Relaxed structures: BiTeBr on antimonene

In the stack, the two sheets are strained by up to about 3% to share a cell.

The stack (Bi12Br12Sb26Te12), relaxed in r2SCAN+rVV10:
62
Lattice="14.7536 0 0 -7.3768 12.777 0 0 0 22.8135" pbc="T T F"
Sb 14.743 0.005 6.968
Sb 10.769 0.981 7.008
Sb 6.814 1.97 7.025
Sb 2.827 2.962 7.001
Sb -1.154 3.946 7.005
Sb 9.647 4.915 7.023
Sb 5.673 5.882 7.016
Sb 1.697 6.875 7.015
Sb -2.256 7.871 7.009
Sb 8.526 8.836 6.983
Sb 4.535 9.803 6.992
Sb 0.578 10.808 7.015
Sb -3.384 11.808 6.987
Sb 8.51 0.32 8.649
Sb 4.524 1.324 8.627
Sb 0.547 2.29 8.608
Sb 11.345 3.266 8.642
Sb 3.397 5.242 8.646
Sb -0.571 6.227 8.648
Sb 10.229 7.22 8.631
Sb 6.261 8.187 8.616
Sb 2.276 9.162 8.642
Sb -1.699 10.17 8.633
Sb -5.671 11.149 8.582
Sb 5.108 12.101 8.601
Sb 7.38 4.262 8.653
Br 5.239 0.148 12.217
Br 12.612 0.194 12.238
Br 1.567 2.299 12.23
Br 8.919 2.306 12.197
Br -2.136 4.437 12.205
Br 5.228 4.426 12.2
Br 1.542 6.563 12.196
Br 8.897 6.551 12.211
Br -2.155 8.669 12.209
Br 5.204 8.704 12.224
Br 1.533 10.824 12.203
Br -5.845 10.803 12.252
Bi 0.31 0.172 14.082
Bi 7.687 0.172 14.061
Bi 4.001 2.303 14.068
Bi 11.37 2.3 14.067
Bi 0.309 4.433 14.061
Bi 7.687 4.428 14.061
Bi -3.377 6.556 14.061
Bi 3.999 6.557 14.06
Bi 0.31 8.687 14.054
Bi 7.687 8.682 14.076
Bi -3.374 10.818 14.073
Bi 3.993 10.816 14.07
Te 2.777 0.17 15.831
Te 10.145 0.176 15.829
Te -0.921 2.309 15.828
Te 6.462 2.298 15.828
Te 2.77 4.429 15.824
Te 10.141 4.433 15.827
Te -0.92 6.56 15.821
Te 6.451 6.55 15.829
Te -4.608 8.682 15.828
Te 2.765 8.685 15.822
Te -0.912 10.816 15.824
Te 6.453 10.817 15.83
